Relaxed structures: amorphous Si54B35Li11 oxide

A learned potential made each cell by melting and quenching, and DFT then relaxed it at 0 K.

A cell of the glass, with its volume free (B14Li4O65Si21), relaxed in r2SCAN+rVV10:
104
Lattice="11.1658 0 0 0 11.1658 0 0 0 11.1658" pbc="T T T"
O 4.763 10.823 0.063
O 3.135 2.624 0.265
B 9.686 9.158 0.262
O 5.662 6.073 0.368
O 7.146 3.957 0.546
O 10.702 10.094 0.527
O 1.615 0.482 0.611
Si 1.641 2.112 0.66
O 1.627 6.935 0.681
O 3.826 8.428 0.653
O 9.765 3.404 0.767
O 9.665 7.976 1.03
B 7.423 0.829 1.136
O 7.292 7.639 1.096
B 8.569 7.157 1.158
B 4.994 0.091 1.336
Si 8.525 4.213 1.346
O 8.833 5.831 1.393
B 6.213 6.784 1.381
Li 10.862 6.261 1.546
Si 2.502 8.015 1.495
Si 0.734 10.597 1.482
O 6.165 0.701 1.678
O 1.604 9.303 1.87
O 8.465 0.658 1.991
O 1.327 2.55 2.197
O 4.104 11.006 2.348
O 5.779 6.649 2.651
O 0.171 0.247 2.777
O 8.251 3.682 2.835
O 2.984 7.346 2.867
O 0.045 5.828 3.244
B 8.233 0.382 3.335
Si 0.564 1.728 3.361
O 8.07 10.241 3.716
O 10.47 2.563 3.914
Si 4.293 10.742 3.944
Si 8.894 2.885 4.064
B 0.742 5.198 4.072
B 6.955 9.588 4.138
O 8.211 1.407 4.224
Si 6.027 6.954 4.225
Si 3.221 7.923 4.349
O 5.798 10.31 4.295
O 7.017 8.238 4.365
O 3.298 9.545 4.358
O 1.566 1.468 4.595
O 3.887 0.894 4.793
O 1.424 4.542 4.899
O 6.649 5.627 4.884
O 4.594 7.284 4.9
B 2.765 1.559 5.193
O 1.927 7.564 5.231
O 8.583 3.829 5.34
Si 7.431 4.766 5.993
O 0.364 9.675 6.069
O 2.828 2.305 6.362
Si 1.196 8.305 6.437
Li 1.349 3.809 6.51
O 10.038 0.141 6.813
O 6.441 3.778 6.831
O 7.804 1.507 6.886
O 8.092 5.789 7.04
O 0.084 7.297 7.012
B 11.103 10.509 7.051
O 10.226 2.676 7.44
Si 9.278 1.358 7.53
O 5.181 1.616 7.547
O 2.332 8.836 7.477
Si 6.603 2.365 7.583
Si 3.584 1.742 7.703
O 11.122 4.799 7.821
O 3.027 0.244 7.927
B 10.413 3.716 8.345
Si 10.953 6.378 8.294
O 0.564 10.551 8.324
Si 2.184 10.133 8.427
Si 7.939 6.394 8.533
O 4.8 6.701 8.639
O 7.032 7.735 8.643
O 3.125 2.799 8.82
O 9.496 6.694 8.924
B 5.577 7.664 8.904
O 9.017 0.979 9.115
O 7.111 2.429 9.136
O 0.948 6.745 9.351
O 7.318 5.301 9.536
O 9.955 3.678 9.591
O 5.298 8.916 9.621
B 7.927 1.541 9.786
Li 7.238 9.15 9.883
O 2.698 9.748 9.896
Li 10.164 10.813 9.919
O 5.062 3.924 10.139
Si 3.499 3.606 10.185
O 2.658 4.968 10.295
O 8.903 9.442 10.418
Si 1.388 5.874 10.643
Si 4.135 9.453 10.605
Si 6.269 4.834 10.665
O 0.576 2.686 10.778
B 10.693 3.696 10.875
O 7.635 1.078 11
O 0.123 5.032 11.157

A cell of the glass, with its volume free (B13Li5O62Si20), relaxed in r2SCAN+rVV10:
100
Lattice="11.0696 0 0 0 11.0696 0 0 0 11.0696" pbc="T T T"
O 9.426 0.372 0.015
O 9.743 8.856 0.063
O 4.421 7.653 0.273
O 5.126 1.049 0.57
O 0.988 4.089 0.589
Si 10.258 10.251 0.735
O 0.8 10.5 0.705
Si 0.82 2.483 0.815
O 3.049 5.46 0.788
Si 5.858 7.083 0.821
Si 4.644 10.627 0.861
B 1.949 0.11 1.04
O 2.096 1.473 1.074
O 6.542 3.123 1.078
O 5.74 5.519 1.118
O 3.065 10.415 1.353
B 2.754 5.998 2.036
O 5.539 10.009 2.016
O 10.892 2.264 2.052
Si 6.276 4.362 2.082
O 6.38 7.796 2.142
O 1.764 6.866 2.227
Li 2.773 8.493 2.299
O 9.823 10.205 2.279
Li 0.441 5.405 2.353
O 7.57 4.886 2.879
B 5.838 8.885 2.884
O 10.039 4.235 3.098
O 3.54 5.553 3.102
B 10.952 3.078 3.233
O 5.208 3.858 3.201
O 1.267 3.708 3.365
B 4.028 4.395 3.588
O 4.54 8.442 3.564
B 10.234 10.387 3.552
O 9.368 7.742 3.785
O 6.843 9.271 3.932
O 0.475 10.6 3.916
Si 8.703 4.538 3.963
O 10.646 2.356 4.444
Si 8.337 8.861 4.386
B 1.96 3.586 4.522
O 9.262 10.216 4.519
O 3.325 3.725 4.595
B 9.906 6.834 4.703
O 8.094 3.408 4.973
O 9.152 5.731 4.974
Si 4.153 8.261 5.118
O 2.713 7.52 5.238
O 0.088 6.957 5.253
O 2.408 0.357 5.547
Si 0.969 10.687 5.477
B 0.021 2.879 5.623
O 1.353 3.26 5.729
Li 5.99 10.685 5.71
O 4.137 9.762 5.78
B 3.719 0.028 5.884
O 8.22 8.316 5.93
O 5.233 7.475 6.071
Si 1.314 7.659 6.05
O 1.019 9.238 6.159
O 4.626 0.923 6.266
O 10.989 0.439 6.373
O 8.423 1.19 6.426
Si 8.615 2.821 6.38
Li 3.392 2.646 6.472
O 10.203 3.146 6.633
B 8 9.181 6.952
Si 9.596 0.314 7.166
O 6.688 9.336 7.378
Si 5.883 7.877 7.498
O 9.003 9.918 7.465
O 7.784 3.395 7.645
O 1.505 7.099 7.563
Li 5.335 1.732 7.884
O 6.986 6.82 8.028
O 3.999 2.894 8.212
O 9.903 0.936 8.588
O 4.761 8.031 8.628
Si 1.304 7.544 9.117
O 11.053 8.465 9.22
Si 7.712 3.418 9.266
B 3.644 3.456 9.348
O 2.561 4.322 9.448
Si 7.653 6.538 9.49
O 9.152 7.137 9.526
O 6.493 2.379 9.642
O 7.551 4.947 9.739
O 2.513 8.464 9.685
B 9.954 8.157 9.976
Si 4.087 8.525 10.005
Si 9.897 1.527 10.056
O 8.99 2.854 10.056
O 1.105 6.287 10.12
O 0.313 1.962 10.443
O 4.632 9.993 10.409
O 4.281 3.267 10.593
O 6.853 7.321 10.637
Si 1.96 5.051 10.746
Si 5.584 2.447 11.026

A cell of the glass, with its volume free (B13Li3O61Si20), relaxed in r2SCAN+rVV10:
97
Lattice="10.9573 0 0 0 10.9573 0 0 0 10.9573" pbc="T T T"
O 2.792 10.459 0.377
O 9.714 2.48 0.476
O 7.25 3.253 0.504
Si 0.155 1.701 0.65
Si 8.825 3.789 0.566
O 7.395 6.324 0.551
B 1.418 6.882 0.647
O 9.522 10.148 0.634
O 1.387 2.709 0.681
Si 3.093 8.889 0.674
O 3.819 3.64 0.787
O 10.914 6.644 0.897
O 2.334 5.806 1.04
Si 3.828 5.25 1.094
B 5.686 8.801 1.136
O 1.801 8.142 1.254
B 7.695 7.33 1.459
O 4.408 8.718 1.633
O 6.737 8.236 1.813
B 9.729 10.853 1.8
O 10.854 0.721 1.921
O 8.99 4.439 2.012
B 10.191 6.828 2.037
O 8.916 7.351 2.048
O 4.557 5.407 2.528
O 8.78 10.826 2.756
O 10.757 6.539 3.252
Si 8.379 3.904 3.442
O 6.79 4.174 3.409
O 8.725 2.349 3.641
Si 5.411 4.958 3.791
Si 8.776 0.789 4.102
O 9.168 4.781 4.536
Si 10.41 5.827 4.636
O 5.844 6.285 4.642
O 4.54 4.005 4.801
O 10.167 0.381 4.866
O 7.581 0.413 5.056
O 0.767 5.089 5.198
O 5.909 1.984 5.727
O 2.483 6.671 5.698
O 9.898 6.876 5.774
O 5.629 10.464 5.893
B 6.521 0.709 5.97
B 1.822 5.498 5.965
Si 5.255 3.361 6.138
O 3.768 8.983 6.136
Si 6.06 6.149 6.244
B 4.343 10.235 6.256
Si 10.379 0.057 6.42
O 6.327 4.564 6.561
O 3.598 0.336 6.717
O 7.36 7.067 6.659
Si 3.399 7.539 6.746
O 0.974 10.797 6.76
O 9.634 9.612 6.921
O 2.15 4.727 7.042
O 4.782 6.722 7.034
Si 8.902 6.676 7.008
Li 6.628 9.222 7.007
O 9.718 1.283 7.257
O 7.07 0.724 7.388
O 4.245 3.228 7.4
Si 2.218 0.507 7.537
O 1.905 2.092 7.648
O 8.953 5.193 7.646
Si 2.714 3.483 7.871
Si 8.354 1.33 8.132
O 2.497 7.593 8.077
B 9.865 8.928 8.081
O 9.457 7.622 8.224
O 5.652 9.619 8.525
O 8.104 2.868 8.58
Li 5.569 0.478 8.667
Si 8.208 4.438 8.856
O 2.422 10.685 8.957
O 10.44 9.466 9.188
O 6.777 5.05 9.29
O 2.565 3.865 9.445
B 2.443 7.582 9.44
O 8.632 0.42 9.455
O 6.278 7.564 9.468
B 5.879 8.901 9.602
Li 10.478 6.593 9.976
O 5.924 1.597 10.111
O 1.406 6.969 10.082
Si 9.932 10.676 10.118
B 2.795 0.218 10.181
O 3.235 1.511 10.232
O 9.163 4.673 10.195
O 3.419 8.22 10.165
O 0.214 0.765 10.272
Si 6.272 6.217 10.319
B 6.557 2.399 10.776
Si 2.752 2.939 10.772
O 4.828 5.878 10.928
O 5.873 9.432 10.892

A cell of the glass, with its volume free (B13Li5O62Si20), relaxed in r2SCAN+rVV10:
100
Lattice="11.012 0 0 0 11.012 0 0 0 11.012" pbc="T T T"
Si 9.453 3.41 0.035
B 3.735 0.125 0.309
O 6.448 6.474 0.322
O 4.13 9.833 0.267
O 4.501 5.194 0.563
B 5.135 6.398 0.703
O 8.706 7.558 0.686
O 9.58 1.963 0.825
Si 0.325 5.765 0.83
O 10.36 4.495 0.884
O 6.534 9.029 0.89
O 10.743 9.241 0.934
Li 7.965 5.378 1.204
O 1.868 5.475 1.155
O 3.004 3.176 1.306
O 4.495 7.442 1.325
Si 4.979 8.998 1.358
O 3.237 0.57 1.529
Si 3.233 4.756 1.505
Si 9.898 8.07 1.658
O 5.365 2.124 1.942
O 10.827 6.8 1.975
Si 3.737 1.99 2.088
Si 9.21 1.845 2.374
O 7.846 2.712 2.554
O 9.061 0.314 2.935
O 4.882 9.625 2.876
O 3.686 5.031 3.038
O 9.362 8.718 3.028
Si 6.362 2.615 3.143
O 8.007 5.773 3.097
O 10.422 2.514 3.226
O 2.58 9.532 3.464
O 3.432 2.098 3.681
O 5.788 4.036 3.702
B 3.835 9.982 3.69
Si 9.817 10.11 3.708
O 0.397 10.275 3.846
B 4.656 4.793 3.965
O 6.443 1.5 4.315
B 7.766 5.707 4.301
B 1.541 9.722 4.364
B 10.29 2.782 4.548
Li 7.295 10.766 4.665
O 4.063 10.815 4.804
Si 3.696 1.381 5.105
O 9.035 2.595 5.095
O 0.365 3.199 5.221
O 4.518 5.372 5.192
O 9.127 10.035 5.185
O 7.485 5.629 5.569
O 2.13 6.677 5.65
O 1.783 9.427 5.677
B 6.265 1.651 5.771
O 10.865 8.05 5.812
O 2.315 1.497 5.957
O 4.862 2.035 6.015
O 8.281 7.762 6.011
Si 3.199 5.569 6.147
O 2.575 4.081 6.224
Si 9.505 8.779 6.225
O 6.59 0.332 6.304
Si 1.515 2.893 6.294
B 8.43 2.875 6.303
O 7.084 2.687 6.416
B 7.5 6.755 6.472
Si 1.439 7.935 6.498
Li 3.374 10.038 6.779
O 9.18 3.327 7.349
O 2.957 8.369 7.427
Li 5.527 3.292 7.488
O 6.301 9.083 7.502
O 3.758 5.905 7.628
O 6.757 6.73 7.563
O 0.823 2.771 7.73
O 9.528 9.452 7.683
Si 6.377 10.655 7.769
O 0.775 7.278 7.9
O 10.01 0.976 8.117
Si 10.311 2.559 8.23
O 4.965 0.167 8.404
B 6.4 7.923 8.39
Si 3.681 7.318 8.459
O 7.631 0.04 8.73
Si 9.209 10.694 8.661
O 5.114 7.691 9.043
O 5.362 2.442 9.127
B 4.774 1.269 9.274
O 7.408 8.137 9.448
Si 1.092 7.495 9.462
O 10.278 3.161 9.692
O 2.665 7.186 9.732
O 0.709 9.046 9.805
O 9.736 10.337 10.148
O 3.882 1.028 10.333
Li 6.271 3.457 10.424
O 0.22 6.494 10.393
B 10.746 9.556 10.612
O 7.976 3.953 10.942
Si 7.275 7.876 11.006

A cell of the glass, with its volume free (B12Li4O60Si20), relaxed in r2SCAN+rVV10:
96
Lattice="10.8926 0 0 0 10.8926 0 0 0 10.8926" pbc="T T T"
O 4.724 4.486 0.029
O 10.073 0.081 0.126
Si 6.087 10.15 0.311
Si 3.807 8.163 0.355
O 9.542 8.363 0.506
O 5.337 8.726 0.489
B 0 1.199 0.593
Si 3.534 3.7 0.78
O 1.381 0.819 0.909
O 0.071 4.214 0.999
Si 4.537 0.794 1.12
O 7.364 4.959 1.213
O 4.255 2.34 1.262
O 5.955 0.165 1.698
B 1.97 10.756 1.65
O 10.291 1.774 1.803
O 3.042 8.087 1.756
O 3.359 10.822 1.843
Si 10.015 7.818 1.965
O 2.999 4.451 2.1
O 0.675 7.472 2.052
Si 10.515 3.303 2.28
O 9.115 6.532 2.323
O 1.315 9.741 2.281
Si 8.256 5.204 2.515
B 1.763 8.31 2.47
O 9.17 3.943 2.898
O 9.547 9.01 3.006
Li 10.511 10.813 2.978
O 0.811 3.452 3.365
Li 3.726 9.327 3.373
Si 2.205 4.241 3.499
O 7.095 5.407 3.663
O 7.612 10.172 3.682
B 8.399 9.092 3.759
O 2.153 8.105 3.903
O 5.468 9.078 3.885
B 6.22 10.167 3.943
O 6.653 3.073 4.021
O 1.957 5.71 4.097
B 6.324 4.39 4.166
O 5.713 0.512 4.358
Li 6.018 7.402 4.401
O 3.108 3.279 4.455
O 8.009 8.02 4.539
B 2.353 6.936 4.568
O 10.603 0.245 4.711
O 5.205 4.788 4.855
Si 6.328 1.813 5.039
O 9.346 5.915 5.326
Si 4.205 3.666 5.564
O 7.721 1.446 5.785
O 3.01 6.973 5.788
Si 8.33 7.093 5.807
O 9.687 3.286 5.928
O 5.145 2.427 6.008
Si 0.147 0.026 6.168
O 6.851 6.575 6.226
Si 9.916 4.817 6.379
O 1.725 0.421 6.556
Si 8.93 2.032 6.673
O 3.491 4.455 6.767
O 0.522 5.226 6.811
O 0.084 9.406 6.839
O 8.853 7.943 7.05
Si 3.426 6.06 7.061
O 10.045 0.955 7.184
B 6.098 5.931 7.179
O 4.911 6.5 7.522
B 2.244 10.754 7.649
O 6.471 4.725 7.717
O 9.028 5.089 7.721
Si 10.114 8.518 7.867
O 3.36 9.957 7.925
O 8.191 2.635 8.002
Si 0.83 5.875 8.291
O 2.397 6.255 8.283
Si 7.859 4.17 8.355
O 0.037 7.273 8.502
O 1.629 10.73 8.946
O 9.555 9.482 9.032
Li 10.736 0.682 9.103
B 2.727 9.849 9.177
O 0.448 4.744 9.373
O 7.889 4.326 9.947
O 2.914 9.074 10.234
O 0.059 2.169 10.317
O 6.289 6.076 10.321
O 4.936 0.247 10.481
Si 0.72 3.642 10.521
O 2.329 3.468 10.639
B 4.978 5.789 10.603
O 3.971 6.689 10.616
Si 9.19 9.716 10.596
O 7.583 10.008 10.67
B 7.184 5.123 10.785

A cell of the glass, with its volume free (B14Li4O63Si20), relaxed in r2SCAN+rVV10:
101
Lattice="11.1246 0 0 0 11.1246 0 0 0 11.1246" pbc="T T T"
O 0.466 1.587 0.085
O 3.472 8.178 0.16
B 1.264 2.678 0.257
Li 9.455 10.35 0.294
O 3.668 10.681 0.945
O 5.31 4.108 0.966
O 0.855 3.639 1.132
O 1.23 7.953 1.183
Si 5.295 10.764 1.216
O 8.748 1.924 1.267
O 2.504 5.783 1.417
Si 2.79 7.431 1.615
O 5.828 0.998 1.849
Li 4.476 5.198 2.046
Si 1.381 4.81 2.096
O 4.513 7.121 2.053
O 5.742 9.508 2.12
O 9.723 10.996 2.18
B 9.403 1.2 2.275
Si 8.337 2.932 2.54
O 8.81 4.466 2.519
O 0.079 5.608 2.619
B 5.765 1.968 2.79
Si 5.523 8.097 2.864
O 9.052 8.893 2.903
O 6.811 2.817 3.023
O 6.928 7.373 3.139
O 2.463 7.838 3.21
B 9.341 10.179 3.272
O 9.375 1.971 3.424
O 2.118 4.099 3.353
Si 9.879 5.239 3.475
O 4.632 2.06 3.561
Si 8.286 7.845 3.91
O 9.222 6.558 4.084
O 4.763 8.308 4.335
O 3.673 5.831 4.546
Si 3.373 7.441 4.481
O 9.189 10.659 4.519
O 10.246 4.281 4.724
Si 2.625 4.61 4.801
O 6.541 10.755 4.928
Si 4.454 2.233 5.144
O 7.987 8.541 5.327
Li 4.937 10.101 5.321
O 3.358 3.363 5.485
Si 7.9 10.221 5.513
O 1.393 5.094 5.73
O 3.931 0.839 5.782
O 5.834 2.71 5.809
O 2.616 7.737 5.858
Si 0.021 4.265 6.051
O 3.05 9.948 6.322
O 0.461 2.757 6.434
B 2.946 0.187 6.475
B 2.183 8.874 6.466
O 5.831 4.876 6.781
B 6.152 3.496 6.85
O 8.198 10.588 7.044
O 1.024 8.832 7.116
O 1.976 0.744 7.205
O 10.317 4.912 7.27
B 5.315 5.776 7.546
Si 1.285 2.126 7.67
B 10.941 9.145 7.659
O 10.52 10.414 7.739
O 6.776 3.043 7.922
O 2.463 3.157 8.133
O 4.787 6.697 8.169
O 10.191 8.08 8.186
Si 9.065 10.878 8.465
B 10.167 4.994 8.617
O 5.697 0.685 8.77
O 8.343 1.198 8.777
O 0.271 1.88 8.875
Si 6.899 1.811 8.979
O 8.934 4.824 9.177
O 0.135 5.176 9.432
O 8.412 9.633 9.402
Si 3.023 3.764 9.521
O 4.618 3.897 9.511
Si 9.24 8.258 9.5
O 4.052 10.227 9.523
O 2.501 5.327 9.633
B 1.26 5.918 9.579
B 8 5.662 9.723
O 1.259 7.267 9.744
B 5.261 10.904 9.688
Li 3.836 6.867 9.779
O 8.276 7.015 9.798
O 10.138 0.182 9.969
B 11.034 1.166 10.008
O 6.793 5.212 10.137
O 6.671 2.544 10.398
O 1.585 9.762 10.456
Si 5.86 3.941 10.646
O 2.455 2.841 10.716
Si 0.772 8.376 10.844
O 10.279 8.517 10.775
Si 3.173 9.739 10.822
O 5.966 10.687 10.855
